Relaxed surfaces of LiMn7V8K16H48 (R3m)

Miller indices refer to the conventional cell with roughly a = 5.6 Å, c = 110.8 Å. A slab's termination, or an adsorbate's site, needn't be the most stable one. Unless it was free, the lattice is the bulk crystal's, which may come from another functional.

A (0001) slab (48 H, 16 K, 1 Li, 7 Mn and 8 V atoms, net moment 29.9 μB), relaxed in r2SCAN+rVV10 with the first 60 atoms held:
80
Lattice="5.6418 0 0 -2.8209 4.886 0 0 0 51.4752" pbc="T T F"
H 1.399 0.808 12.453
H 4.243 0.808 12.453
H 2.821 3.27 12.453
K 0 3.257 12.662
V 2.821 1.629 13.455
H 2.821 0.223 14.716
H 1.604 2.331 14.716
H 4.038 2.331 14.716
K 0 0 14.905
V 2.821 1.629 15.92
H 1.6 0.924 17.16
H 4.042 0.924 17.16
H 2.821 3.039 17.16
K 0 3.257 17.19
V 2.821 1.629 18.385
K 0 0 19.588
H 2.821 0.218 19.61
H 1.6 2.334 19.61
H 4.042 2.334 19.61
V 2.821 1.629 20.85
K 0 3.257 21.874
H 1.602 0.925 22.055
H 4.04 0.925 22.055
H 2.821 3.036 22.055
V 2.821 1.629 23.309
K 0 0 24.165
H -1.405 2.446 24.319
H 1.405 2.446 24.319
H 0 4.88 24.319
Mn 0 3.257 25.413
H 0 1.628 26.538
H -1.411 4.072 26.538
H 1.411 4.072 26.538
K 2.821 1.629 26.576
Mn 0 0 27.668
H 1.41 0.814 28.8
H 4.232 0.814 28.8
K 0 3.257 28.764
H 2.821 3.258 28.8
Mn 2.821 1.629 29.925
H 2.821 0.005 31.02
H 1.415 2.44 31.02
H 4.227 2.44 31.02
K 0 0 31.165
V 0 3.257 32.037
H 0 1.853 33.291
H -1.216 3.959 33.291
H 1.216 3.959 33.291
K 2.821 1.629 33.442
V 0 3.257 34.513
K 0 0 35.568
H -1.215 2.556 35.733
H 1.215 2.556 35.733
H 0 4.66 35.733
V 0 3.257 36.993
K 2.821 1.629 37.799
H 0 1.617 38.001
H -1.421 4.078 38.001
H 1.421 4.078 38.001
Mn 0 0 39.094
K 0 0 7.855
H -1.21 2.559 8.256
H 1.21 2.559 8.256
H 0 4.655 8.256
Mn 0 3.257 9.223
K 2.821 1.629 10.103
H 0 1.671 10.265
H -1.374 4.05 10.265
H 1.374 4.05 10.265
Mn 0 0 11.372
H 1.4 0.809 40.187
H 4.241 0.809 40.187
H 2.821 3.269 40.187
K 0 3.257 40.441
Mn 2.821 1.629 41.23
K 0 0 42.481
H 2.821 0.221 42.519
H 1.602 2.333 42.519
H 4.04 2.333 42.519
Li 2.821 1.629 43.64
